Relaxed crystal structures

Na5AgGe2Se7 (C2/c), relaxed in HSEsol:
{"group": "C2/c", "cell": {"a": 9.52, "b": 10.613, "c": 15.379, "beta": 103.29}, "sites": [["Na", "4a", 0, 0, 0], ["Na", "8f", 0.1182, 0.3552, 0.081], ["Na", "8f", 0.2485, 0.2734, 0.6441], ["Ag", "4e", 0, 0.9121, 0.25], ["Ge", "8f", 0.1612, 0.4233, 0.8597], ["Se", "4e", 0, 0.4544, 0.25], ["Se", "8f", 0.0665, 0.2323, 0.8935], ["Se", "8f", 0.1248, 0.1112, 0.1853], ["Se", "8f", 0.1957, 0.4284, 0.4746]]}

Na20Ag4PbGe7Se28 (P1), relaxed in HSEsol:
{"group": "P1", "cell": {"a": 9.539, "b": 10.669, "c": 15.441, "alpha": 89.93, "beta": 103.36, "gamma": 89.73}, "sites": [["Pb", "1a", 0.161, 0.4193, 0.8626], ["Na", "1a", -0.0029, -0.0052, 0.005], ["Na", "1a", 0.0024, 0.0035, 0.4998], ["Na", "1a", 0.5035, 0.5054, 0.0022], ["Na", "1a", 0.4982, 0.4987, 0.499], ["Na", "1a", 0.1202, 0.359, 0.0869], ["Na", "1a", 0.8809, 0.3558, 0.4166], ["Na", "1a", 0.8833, 0.6499, 0.9229], ["Na", "1a", 0.1158, 0.6462, 0.5777], ["Na", "1a", 0.6142, 0.8516, 0.0809], ["Na", "1a", 0.3866, 0.854, 0.4201], ["Na", "1a", 0.3802, 0.1376, 0.9198], ["Na", "1a", 0.6239, 0.1434, 0.5807], ["Na", "1a", 0.2613, 0.2764, 0.6433], ["Na", "1a", 0.7384, 0.2707, 0.8565], ["Na", "1a", 0.7553, 0.7295, 0.3543], ["Na", "1a", 0.2447, 0.7336, 0.1515], ["Na", "1a", 0.7509, 0.769, 0.6439], ["Na", "1a", 0.2498, 0.7801, 0.8586], ["Na", "1a", 0.2514, 0.2264, 0.3578], ["Na", "1a", 0.7464, 0.2266, 0.1418], ["Ag", "1a", -0.0012, 0.9149, 0.2515], ["Ag", "1a", -0.0005, 0.0831, 0.7456], ["Ag", "1a", 0.5014, 0.4103, 0.2492], ["Ag", "1a", 0.5075, 0.5868, 0.7483], ["Ge", "1a", 0.8388, 0.425, 0.6351], ["Ge", "1a", 0.8397, 0.5764, 0.1422], ["Ge", "1a", 0.1636, 0.5777, 0.3603], ["Ge", "1a", 0.6601, 0.921, 0.8597], ["Ge", "1a", 0.3404, 0.9221, 0.6402], ["Ge", "1a", 0.3383, 0.0777, 0.1409], ["Ge", "1a", 0.6621, 0.0772, 0.3591], ["Se", "1a", 0.0026, 0.4557, 0.2516], ["Se", "1a", 0.9928, 0.5567, 0.7389], ["Se", "1a", 0.5026, 0.9558, 0.2494], ["Se", "1a", 0.4986, 0.0434, 0.7506], ["Se", "1a", 0.0512, 0.211, 0.8949], ["Se", "1a", 0.9435, 0.2364, 0.6067], ["Se", "1a", 0.9285, 0.7692, 0.1097], ["Se", "1a", 0.0699, 0.7688, 0.3935], ["Se", "1a", 0.564, 0.731, 0.8914], ["Se", "1a", 0.4357, 0.7322, 0.6063], ["Se", "1a", 0.4294, 0.2681, 0.1048], ["Se", "1a", 0.5659, 0.2668, 0.3924], ["Se", "1a", 0.1263, 0.1118, 0.1877], ["Se", "1a", 0.8748, 0.1136, 0.3137], ["Se", "1a", 0.8734, 0.8869, 0.8147], ["Se", "1a", 0.1259, 0.8869, 0.6839], ["Se", "1a", 0.6259, 0.6086, 0.1871], ["Se", "1a", 0.3774, 0.6098, 0.3158], ["Se", "1a", 0.4, 0.3829, 0.8158], ["Se", "1a", 0.6278, 0.3869, 0.6819], ["Se", "1a", 0.1948, 0.4298, 0.4747], ["Se", "1a", 0.8086, 0.4309, 0.0266], ["Se", "1a", 0.7984, 0.5701, 0.5187], ["Se", "1a", 0.1998, 0.5875, 0.9851], ["Se", "1a", 0.6996, 0.9296, 0.4739], ["Se", "1a", 0.3026, 0.9268, 0.0289], ["Se", "1a", 0.308, 0.0702, 0.5259], ["Se", "1a", 0.6916, 0.066, 0.9755]]}

Na20Ag3BiGe8Se28 (P2), relaxed in HSEsol:
{"group": "P2", "cell": {"a": 9.313, "b": 10.691, "c": 15.734, "beta": 104.38}, "sites": [["Bi", "1a", 0, 0.913, 0], ["Ag", "1b", 0, 0.0868, 0.5], ["Ag", "1c", 0.5, 0.4217, 0], ["Ag", "1d", 0.5, 0.5939, 0.5], ["Na", "2e", 0.0075, -0.0041, 0.742], ["Na", "2e", 0.5017, 0.5018, 0.7479], ["Na", "2e", 0.1225, 0.3638, 0.8211], ["Na", "2e", 0.876, 0.6366, 0.6642], ["Na", "2e", 0.6507, 0.8647, 0.8413], ["Na", "2e", 0.3873, 0.1484, 0.6714], ["Na", "2e", 0.2556, 0.2719, 0.3959], ["Na", "2e", 0.698, 0.7188, 0.1067], ["Na", "2e", 0.7585, 0.7793, 0.3927], ["Na", "2e", 0.2314, 0.2164, 0.0986], ["Ge", "2e", 0.1654, 0.4233, 0.6077], ["Ge", "2e", 0.8483, 0.5684, 0.8891], ["Ge", "2e", 0.6625, 0.9226, 0.6099], ["Ge", "2e", 0.3399, 0.0834, 0.8866], ["Se", "1a", 0, 0.4421, 0], ["Se", "1b", 0, 0.5455, 0.5], ["Se", "1c", 0.5, 0.9638, 0], ["Se", "1d", 0.5, 0.0448, 0.5], ["Se", "2e", 0.0682, 0.2338, 0.64], ["Se", "2e", 0.9817, 0.7382, 0.8551], ["Se", "2e", 0.5651, 0.7339, 0.643], ["Se", "2e", 0.4464, 0.2718, 0.8601], ["Se", "2e", 0.1065, 0.1287, 0.911], ["Se", "2e", 0.8795, 0.886, 0.5651], ["Se", "2e", 0.6295, 0.6169, 0.9304], ["Se", "2e", 0.3831, 0.3895, 0.5642], ["Se", "2e", 0.1973, 0.4223, 0.2239], ["Se", "2e", 0.8049, 0.5713, 0.28], ["Se", "2e", 0.6797, 0.9323, 0.2228], ["Se", "2e", 0.2973, 0.0698, 0.2771]]}

Na20Ag4Ge7RuSe28 (P1), relaxed in HSEsol:
{"group": "P1", "cell": {"a": 9.518, "b": 10.589, "c": 15.379, "alpha": 90.15, "beta": 103.26, "gamma": 89.81}, "sites": [["Ru", "1a", 0.1689, 0.4221, 0.8606], ["Na", "1a", 0.0023, 0.0023, -0.0033], ["Na", "1a", -0.0008, -0.0006, 0.4992], ["Na", "1a", 0.4992, 0.5004, 0.0051], ["Na", "1a", 0.5034, 0.5011, 0.5008], ["Na", "1a", 0.1188, 0.3537, 0.0783], ["Na", "1a", 0.8842, 0.3543, 0.4198], ["Na", "1a", 0.88, 0.6409, 0.9159], ["Na", "1a", 0.1216, 0.6449, 0.5815], ["Na", "1a", 0.62, 0.8554, 0.0825], ["Na", "1a", 0.3803, 0.8581, 0.4186], ["Na", "1a", 0.3816, 0.1461, 0.9213], ["Na", "1a", 0.6135, 0.1465, 0.5804], ["Na", "1a", 0.2372, 0.2776, 0.6458], ["Na", "1a", 0.7463, 0.2739, 0.8561], ["Na", "1a", 0.7526, 0.7258, 0.3583], ["Na", "1a", 0.2485, 0.7245, 0.1423], ["Na", "1a", 0.7525, 0.7744, 0.6424], ["Na", "1a", 0.2494, 0.7706, 0.8535], ["Na", "1a", 0.253, 0.2269, 0.3549], ["Na", "1a", 0.7484, 0.2267, 0.1444], ["Ag", "1a", 0.0001, 0.9104, 0.2489], ["Ag", "1a", -0.0066, 0.0867, 0.7498], ["Ag", "1a", 0.5, 0.4133, 0.2498], ["Ag", "1a", 0.5137, 0.5927, 0.7476], ["Ge", "1a", 0.8432, 0.4225, 0.6429], ["Ge", "1a", 0.8407, 0.5764, 0.1406], ["Ge", "1a", 0.1627, 0.5767, 0.3601], ["Ge", "1a", 0.6586, 0.9228, 0.8597], ["Ge", "1a", 0.3372, 0.9265, 0.6405], ["Ge", "1a", 0.3388, 0.0754, 0.1403], ["Ge", "1a", 0.6614, 0.077, 0.3596], ["Se", "1a", 0.0028, 0.4539, 0.25], ["Se", "1a", 0.0116, 0.5405, 0.7515], ["Se", "1a", 0.4998, 0.9538, 0.2505], ["Se", "1a", 0.4959, 0.0481, 0.7525], ["Se", "1a", 0.0624, 0.2349, 0.8897], ["Se", "1a", 0.9256, 0.2276, 0.6049], ["Se", "1a", 0.9334, 0.7672, 0.1051], ["Se", "1a", 0.0671, 0.7683, 0.3934], ["Se", "1a", 0.5656, 0.7298, 0.8929], ["Se", "1a", 0.4352, 0.7369, 0.6053], ["Se", "1a", 0.4329, 0.2671, 0.1073], ["Se", "1a", 0.5673, 0.2691, 0.393], ["Se", "1a", 0.1243, 0.1104, 0.1849], ["Se", "1a", 0.8751, 0.1103, 0.3139], ["Se", "1a", 0.8718, 0.8876, 0.8137], ["Se", "1a", 0.1233, 0.8882, 0.6848], ["Se", "1a", 0.6276, 0.6119, 0.1871], ["Se", "1a", 0.376, 0.6127, 0.3146], ["Se", "1a", 0.3816, 0.3945, 0.8173], ["Se", "1a", 0.6264, 0.3906, 0.6865], ["Se", "1a", 0.199, 0.4281, 0.475], ["Se", "1a", 0.8052, 0.427, 0.0259], ["Se", "1a", 0.8098, 0.5707, 0.5275], ["Se", "1a", 0.1918, 0.5735, 0.9731], ["Se", "1a", 0.6938, 0.9295, 0.4748], ["Se", "1a", 0.3068, 0.9278, 0.0245], ["Se", "1a", 0.302, 0.0763, 0.5267], ["Se", "1a", 0.6968, 0.0706, 0.9751]]}

Na20Ag4Ge7TeSe28 (P1), relaxed in HSEsol:
{"group": "P1", "cell": {"a": 9.541, "b": 10.707, "c": 15.347, "alpha": 91.13, "beta": 103.21, "gamma": 90.42}, "sites": [["Te", "1a", 0.1354, 0.4046, 0.8434], ["Na", "1a", -0.0035, -0.0172, 0.0052], ["Na", "1a", 0.0038, 0.0181, 0.5039], ["Na", "1a", 0.4953, 0.4963, 0.0019], ["Na", "1a", 0.4883, 0.4987, 0.5009], ["Na", "1a", 0.1207, 0.3507, 0.087], ["Na", "1a", 0.8788, 0.352, 0.4173], ["Na", "1a", 0.8667, 0.6432, 0.909], ["Na", "1a", 0.0969, 0.6564, 0.5744], ["Na", "1a", 0.6194, 0.8504, 0.0831], ["Na", "1a", 0.3875, 0.8549, 0.4209], ["Na", "1a", 0.3969, 0.1381, 0.9243], ["Na", "1a", 0.6321, 0.1517, 0.5836], ["Na", "1a", 0.2707, 0.2867, 0.6389], ["Na", "1a", 0.7712, 0.2473, 0.8537], ["Na", "1a", 0.7556, 0.7311, 0.3555], ["Na", "1a", 0.249, 0.7314, 0.1504], ["Na", "1a", 0.7459, 0.7727, 0.6373], ["Na", "1a", 0.238, 0.7666, 0.8482], ["Na", "1a", 0.253, 0.2264, 0.3581], ["Na", "1a", 0.7511, 0.2298, 0.1461], ["Ag", "1a", 0, 0.9102, 0.2486], ["Ag", "1a", 0.0077, 0.093, 0.756], ["Ag", "1a", 0.5032, 0.4102, 0.2548], ["Ag", "1a", 0.5174, 0.5957, 0.7441], ["Ge", "1a", 0.838, 0.4507, 0.6396], ["Ge", "1a", 0.8373, 0.5714, 0.1368], ["Ge", "1a", 0.1589, 0.5776, 0.3571], ["Ge", "1a", 0.6571, 0.9241, 0.8608], ["Ge", "1a", 0.3399, 0.9323, 0.6409], ["Ge", "1a", 0.3396, 0.0715, 0.1408], ["Ge", "1a", 0.6609, 0.0752, 0.3593], ["Se", "1a", -0.0015, 0.4531, 0.2456], ["Se", "1a", 0.9688, 0.6058, 0.733], ["Se", "1a", 0.4999, 0.9507, 0.2494], ["Se", "1a", 0.5007, 0.0511, 0.7553], ["Se", "1a", 0.0976, 0.1995, 0.9161], ["Se", "1a", 0.9546, 0.2588, 0.6258], ["Se", "1a", 0.9339, 0.7605, 0.1049], ["Se", "1a", 0.0691, 0.7694, 0.3911], ["Se", "1a", 0.5572, 0.7342, 0.8902], ["Se", "1a", 0.427, 0.7401, 0.6049], ["Se", "1a", 0.4374, 0.2617, 0.111], ["Se", "1a", 0.5692, 0.2646, 0.3955], ["Se", "1a", 0.1274, 0.1065, 0.1876], ["Se", "1a", 0.8748, 0.1089, 0.3138], ["Se", "1a", 0.8677, 0.8966, 0.8128], ["Se", "1a", 0.1236, 0.9024, 0.6831], ["Se", "1a", 0.6258, 0.606, 0.1849], ["Se", "1a", 0.3748, 0.6083, 0.3142], ["Se", "1a", 0.3847, 0.391, 0.8169], ["Se", "1a", 0.6311, 0.3933, 0.6902], ["Se", "1a", 0.1854, 0.4338, 0.4721], ["Se", "1a", 0.7986, 0.4242, 0.0199], ["Se", "1a", 0.7789, 0.5606, 0.5065], ["Se", "1a", 0.1837, 0.5616, 0.9705], ["Se", "1a", 0.702, 0.9346, 0.4761], ["Se", "1a", 0.3054, 0.9191, 0.0267], ["Se", "1a", 0.3148, 0.0757, 0.526], ["Se", "1a", 0.6982, 0.0663, 0.9812]]}

Na19Ag4InGe8Se28 (P-1), relaxed in HSEsol:
{"group": "P-1", "cell": {"a": 9.647, "b": 10.592, "c": 15.305, "alpha": 90.1, "beta": 102.63, "gamma": 90.25}, "sites": [["Na", "1a", 0, 0, 0], ["Na", "1b", 0, 0, 0.5], ["Na", "1e", 0.5, 0.5, 0], ["Na", "2i", 0.117, 0.3561, 0.0824], ["Na", "2i", 0.1245, 0.6465, 0.5829], ["Na", "2i", 0.2321, 0.732, 0.1406], ["Na", "2i", 0.2451, 0.2732, 0.6445], ["Na", "2i", 0.2569, 0.2265, 0.3564], ["Na", "2i", 0.2579, 0.7713, 0.8561], ["Na", "2i", 0.3803, 0.8553, 0.4172], ["Na", "2i", 0.3876, 0.1461, 0.9195], ["Ag", "2i", 0.002, 0.0885, 0.7509], ["Ag", "2i", 0.4986, 0.4118, 0.2535], ["In", "1h", 0.5, 0.5, 0.5], ["Ge", "2i", 0.1534, 0.5755, 0.3566], ["Ge", "2i", 0.1655, 0.4231, 0.8609], ["Ge", "2i", 0.3382, 0.0766, 0.1408], ["Ge", "2i", 0.3404, 0.925, 0.6417], ["Se", "2i", 0.0062, 0.5457, 0.753], ["Se", "2i", 0.0651, 0.768, 0.3927], ["Se", "2i", 0.0764, 0.2298, 0.8959], ["Se", "2i", 0.1269, 0.1104, 0.1869], ["Se", "2i", 0.1291, 0.8901, 0.6879], ["Se", "2i", 0.1792, 0.4249, 0.4703], ["Se", "2i", 0.1987, 0.5714, 0.9763], ["Se", "2i", 0.303, 0.9295, 0.0244], ["Se", "2i", 0.3055, 0.0727, 0.5263], ["Se", "2i", 0.3619, 0.6119, 0.3069], ["Se", "2i", 0.3759, 0.3904, 0.8136], ["Se", "2i", 0.4312, 0.732, 0.6029], ["Se", "2i", 0.4325, 0.2688, 0.1084], ["Se", "2i", 0.4965, 0.9534, 0.2497]]}

Na20Ag3InGe8Se28 (P1), relaxed in HSEsol:
{"group": "P1", "cell": {"a": 9.445, "b": 10.67, "c": 15.561, "alpha": 88.67, "beta": 103.88, "gamma": 90.88}, "sites": [["Ge", "1a", 0.1689, 0.4221, 0.8606], ["Na", "1a", 0.0039, 0.0018, 0.0065], ["Na", "1a", 0.0077, -0.0058, 0.5026], ["Na", "1a", 0.5037, 0.5027, 0.0073], ["Na", "1a", 0.5066, 0.4889, 0.5039], ["Na", "1a", 0.1205, 0.3526, 0.082], ["Na", "1a", 0.8868, 0.3461, 0.4219], ["Na", "1a", 0.8947, 0.6491, 0.9342], ["Na", "1a", 0.1291, 0.6318, 0.587], ["Na", "1a", 0.6288, 0.8641, 0.0942], ["Na", "1a", 0.3905, 0.8441, 0.4298], ["Na", "1a", 0.3916, 0.1504, 0.9286], ["Na", "1a", 0.6354, 0.1204, 0.5826], ["Na", "1a", 0.2818, 0.2675, 0.6501], ["Na", "1a", 0.7613, 0.2802, 0.8573], ["Na", "1a", 0.7572, 0.7168, 0.3611], ["Na", "1a", 0.2648, 0.7207, 0.1484], ["Na", "1a", 0.7784, 0.7657, 0.6481], ["Na", "1a", 0.2214, 0.79, 0.8639], ["Na", "1a", 0.2528, 0.2186, 0.3631], ["Na", "1a", 0.7559, 0.2265, 0.1502], ["Ag", "1a", 0.0132, 0.9077, 0.2571], ["Ag", "1a", 0.0038, 0.0781, 0.757], ["Ag", "1a", 0.5065, 0.4082, 0.2583], ["In", "1a", 0.6002, 0.5863, 0.7845], ["Ge", "1a", 0.8478, 0.4035, 0.6384], ["Ge", "1a", 0.8445, 0.5761, 0.1458], ["Ge", "1a", 0.1686, 0.5701, 0.3641], ["Ge", "1a", 0.6545, 0.9285, 0.8708], ["Ge", "1a", 0.3424, 0.9146, 0.6496], ["Ge", "1a", 0.3396, 0.078, 0.1476], ["Ge", "1a", 0.6658, 0.0684, 0.3639], ["Se", "1a", 0.006, 0.4507, 0.2539], ["Se", "1a", 0.0015, 0.5338, 0.747], ["Se", "1a", 0.4986, 0.9506, 0.256], ["Se", "1a", 0.4946, 0.0451, 0.7565], ["Se", "1a", 0.0757, 0.2289, 0.8956], ["Se", "1a", 0.9624, 0.2223, 0.6121], ["Se", "1a", 0.9462, 0.7665, 0.1141], ["Se", "1a", 0.0765, 0.7589, 0.3982], ["Se", "1a", 0.5335, 0.7572, 0.9144], ["Se", "1a", 0.4483, 0.7254, 0.6266], ["Se", "1a", 0.4396, 0.2689, 0.1153], ["Se", "1a", 0.5736, 0.2563, 0.3987], ["Se", "1a", 0.1246, 0.1125, 0.191], ["Se", "1a", 0.8807, 0.1036, 0.3186], ["Se", "1a", 0.8659, 0.8829, 0.8232], ["Se", "1a", 0.1188, 0.8796, 0.686], ["Se", "1a", 0.6303, 0.6094, 0.1906], ["Se", "1a", 0.3859, 0.6058, 0.3213], ["Se", "1a", 0.3897, 0.3939, 0.8207], ["Se", "1a", 0.6295, 0.3496, 0.6738], ["Se", "1a", 0.1997, 0.4204, 0.4783], ["Se", "1a", 0.8055, 0.4323, 0.0311], ["Se", "1a", 0.8108, 0.5594, 0.5275], ["Se", "1a", 0.1981, 0.5672, 0.9742], ["Se", "1a", 0.7039, 0.9151, 0.4769], ["Se", "1a", 0.3095, 0.9344, 0.034], ["Se", "1a", 0.3155, 0.0576, 0.5311], ["Se", "1a", 0.7055, 0.0818, 0.9786]]}

Na19Ag4CuGe8Se28 (P1), relaxed in HSEsol:
{"group": "P1", "cell": {"a": 9.589, "b": 10.532, "c": 15.273, "alpha": 90.74, "beta": 102.96, "gamma": 89.89}, "sites": [["Ge", "1a", 0.1689, 0.4221, 0.8606], ["Na", "1a", 0.0118, -0.0036, 0.0004], ["Na", "1a", 0.0174, -0.0029, 0.4968], ["Na", "1a", 0.4989, 0.4977, -0.0022], ["Na", "1a", 0.5117, 0.4929, 0.4993], ["Na", "1a", 0.1275, 0.3543, 0.0824], ["Na", "1a", 0.8894, 0.3582, 0.4144], ["Na", "1a", 0.8884, 0.6416, 0.922], ["Na", "1a", 0.1241, 0.6369, 0.5832], ["Na", "1a", 0.6346, 0.8548, 0.0848], ["Na", "1a", 0.4089, 0.8449, 0.4202], ["Na", "1a", 0.3948, 0.1449, 0.9195], ["Na", "1a", 0.6321, 0.1383, 0.5829], ["Na", "1a", 0.2551, 0.2646, 0.6434], ["Na", "1a", 0.7673, 0.2741, 0.8597], ["Cu", "1a", 0.8062, 0.7413, 0.3518], ["Na", "1a", 0.2586, 0.7359, 0.15], ["Na", "1a", 0.7542, 0.7689, 0.64], ["Na", "1a", 0.2615, 0.7705, 0.855], ["Na", "1a", 0.2669, 0.2178, 0.3568], ["Na", "1a", 0.7532, 0.2256, 0.1445], ["Ag", "1a", -0.0053, 0.9066, 0.2553], ["Ag", "1a", 0.0048, 0.0848, 0.7531], ["Ag", "1a", 0.5232, 0.4117, 0.2596], ["Ag", "1a", 0.5137, 0.5828, 0.7512], ["Ge", "1a", 0.8473, 0.4181, 0.6396], ["Ge", "1a", 0.8558, 0.5781, 0.1526], ["Ge", "1a", 0.1724, 0.5663, 0.361], ["Ge", "1a", 0.6704, 0.9206, 0.8602], ["Ge", "1a", 0.3496, 0.9166, 0.6409], ["Ge", "1a", 0.35, 0.0798, 0.1393], ["Ge", "1a", 0.6766, 0.0626, 0.3547], ["Se", "1a", 0.0231, 0.4438, 0.2459], ["Se", "1a", 0.007, 0.5418, 0.7513], ["Se", "1a", 0.5135, 0.95, 0.2401], ["Se", "1a", 0.5106, 0.0418, 0.7502], ["Se", "1a", 0.0775, 0.2309, 0.8974], ["Se", "1a", 0.9416, 0.2229, 0.6071], ["Se", "1a", 0.9454, 0.7667, 0.1095], ["Se", "1a", 0.0633, 0.7536, 0.3959], ["Se", "1a", 0.5766, 0.7296, 0.8957], ["Se", "1a", 0.4422, 0.7236, 0.6065], ["Se", "1a", 0.4447, 0.2746, 0.11], ["Se", "1a", 0.58, 0.2502, 0.3976], ["Se", "1a", 0.1378, 0.1056, 0.1862], ["Se", "1a", 0.8872, 0.1135, 0.3119], ["Se", "1a", 0.8814, 0.8829, 0.813], ["Se", "1a", 0.1355, 0.8868, 0.685], ["Se", "1a", 0.672, 0.6236, 0.2259], ["Se", "1a", 0.3841, 0.6088, 0.3177], ["Se", "1a", 0.3805, 0.3858, 0.8139], ["Se", "1a", 0.6369, 0.3816, 0.6877], ["Se", "1a", 0.2076, 0.4191, 0.4763], ["Se", "1a", 0.7966, 0.4346, 0.0322], ["Se", "1a", 0.8124, 0.5643, 0.5238], ["Se", "1a", 0.2017, 0.5734, 0.9766], ["Se", "1a", 0.7241, 0.8925, 0.4551], ["Se", "1a", 0.316, 0.9301, 0.0221], ["Se", "1a", 0.324, 0.0613, 0.5241], ["Se", "1a", 0.7083, 0.0716, 0.9758]]}

Na20Ag3CuGe8Se28 (P2), relaxed in HSEsol:
{"group": "P2", "cell": {"a": 9.544, "b": 10.537, "c": 15.32, "beta": 103.06}, "sites": [["Na", "2e", 0.0011, 0, 0.7483], ["Na", "2e", 0.1169, 0.6433, 0.3327], ["Na", "2e", 0.1201, 0.3569, 0.8307], ["Na", "2e", 0.2419, 0.272, 0.3954], ["Na", "2e", 0.246, 0.73, 0.8953], ["Na", "2e", 0.2514, 0.2243, 0.1056], ["Na", "2e", 0.2572, 0.7717, 0.6038], ["Na", "2e", 0.3837, 0.8524, 0.1715], ["Na", "2e", 0.3863, 0.1489, 0.6675], ["Na", "2e", 0.4979, 0.503, 0.2504], ["Ag", "1a", 0, 0.9124, 0], ["Ag", "1b", 0, 0.0906, 0.5], ["Ag", "1c", 0.5, 0.4124, 0], ["Cu", "1d", 0.5, 0.5887, 0.5], ["Ge", "2e", 0.1605, 0.5758, 0.1101], ["Ge", "2e", 0.1654, 0.4301, 0.6082], ["Ge", "2e", 0.3388, 0.9207, 0.392], ["Ge", "2e", 0.3402, 0.0768, 0.8893], ["Se", "1a", 0, 0.4533, 0], ["Se", "1b", 0, 0.5517, 0.5], ["Se", "1c", 0.5, 0.9542, 0], ["Se", "1d", 0.5, 0.0462, 0.5], ["Se", "2e", 0.0683, 0.7688, 0.1446], ["Se", "2e", 0.0765, 0.2352, 0.6427], ["Se", "2e", 0.124, 0.8906, 0.4364], ["Se", "2e", 0.1259, 0.1112, 0.9341], ["Se", "2e", 0.1944, 0.426, 0.2249], ["Se", "2e", 0.1975, 0.5756, 0.7254], ["Se", "2e", 0.3045, 0.0692, 0.2759], ["Se", "2e", 0.3057, 0.9279, 0.774], ["Se", "2e", 0.3737, 0.6113, 0.0646], ["Se", "2e", 0.3784, 0.4044, 0.5595], ["Se", "2e", 0.4325, 0.7233, 0.3659], ["Se", "2e", 0.4353, 0.269, 0.8557]]}

Na20Ag4Ge8PoSe27 (P1), relaxed in HSEsol:
{"group": "P1", "cell": {"a": 9.609, "b": 10.64, "c": 15.421, "alpha": 90.15, "beta": 103.61, "gamma": 89.74}, "sites": [["Po", "1a", 0.3843, 0.388, 0.8072], ["Na", "1a", -0.0014, -0.0009, 0.0013], ["Na", "1a", 0.0016, -0.0025, 0.4988], ["Na", "1a", 0.498, 0.5049, 0.0087], ["Na", "1a", 0.5054, 0.5012, 0.497], ["Na", "1a", 0.1137, 0.3525, 0.0829], ["Na", "1a", 0.8861, 0.3555, 0.4194], ["Na", "1a", 0.8796, 0.6454, 0.9221], ["Na", "1a", 0.1258, 0.644, 0.5827], ["Na", "1a", 0.6162, 0.8553, 0.0795], ["Na", "1a", 0.384, 0.8562, 0.4136], ["Na", "1a", 0.3783, 0.1323, 0.9212], ["Na", "1a", 0.6151, 0.1463, 0.5775], ["Na", "1a", 0.2312, 0.2631, 0.6293], ["Na", "1a", 0.7494, 0.2744, 0.8552], ["Na", "1a", 0.758, 0.7278, 0.3578], ["Na", "1a", 0.2386, 0.728, 0.1447], ["Na", "1a", 0.7531, 0.7762, 0.6425], ["Na", "1a", 0.2537, 0.7613, 0.8541], ["Na", "1a", 0.2583, 0.2307, 0.3548], ["Na", "1a", 0.7421, 0.2263, 0.1424], ["Ag", "1a", -0.0012, 0.9121, 0.2514], ["Ag", "1a", -0.0011, 0.0872, 0.7508], ["Ag", "1a", 0.5011, 0.4111, 0.2468], ["Ag", "1a", 0.5157, 0.6025, 0.7416], ["Ge", "1a", 0.1511, 0.421, 0.8642], ["Ge", "1a", 0.8405, 0.4243, 0.6409], ["Ge", "1a", 0.8375, 0.5762, 0.142], ["Ge", "1a", 0.1626, 0.5767, 0.3588], ["Ge", "1a", 0.6645, 0.9245, 0.8576], ["Ge", "1a", 0.3433, 0.9243, 0.6374], ["Ge", "1a", 0.3386, 0.0738, 0.1407], ["Ge", "1a", 0.6641, 0.0775, 0.3582], ["Se", "1a", 0, 0.4542, 0.2508], ["Se", "1a", -0.0118, 0.5455, 0.7568], ["Se", "1a", 0.5046, 0.954, 0.249], ["Se", "1a", 0.5066, 0.0456, 0.7456], ["Se", "1a", 0.0597, 0.229, 0.8965], ["Se", "1a", 0.928, 0.2302, 0.607], ["Se", "1a", 0.9262, 0.7684, 0.1079], ["Se", "1a", 0.0705, 0.7674, 0.3938], ["Se", "1a", 0.5709, 0.7334, 0.8897], ["Se", "1a", 0.4366, 0.7365, 0.5982], ["Se", "1a", 0.4277, 0.2645, 0.1046], ["Se", "1a", 0.5708, 0.269, 0.3912], ["Se", "1a", 0.1283, 0.1077, 0.1878], ["Se", "1a", 0.8755, 0.1124, 0.313], ["Se", "1a", 0.8787, 0.8888, 0.8149], ["Se", "1a", 0.1342, 0.8903, 0.686], ["Se", "1a", 0.627, 0.6115, 0.189], ["Se", "1a", 0.3729, 0.6094, 0.3119], ["Se", "1a", 0.6242, 0.3911, 0.6802], ["Se", "1a", 0.2017, 0.4302, 0.4742], ["Se", "1a", 0.8004, 0.4291, 0.0268], ["Se", "1a", 0.8133, 0.5716, 0.5261], ["Se", "1a", 0.1902, 0.5702, 0.9792], ["Se", "1a", 0.6982, 0.9308, 0.4736], ["Se", "1a", 0.3019, 0.9239, 0.0265], ["Se", "1a", 0.3035, 0.0683, 0.5199], ["Se", "1a", 0.6936, 0.0709, 0.9733]]}
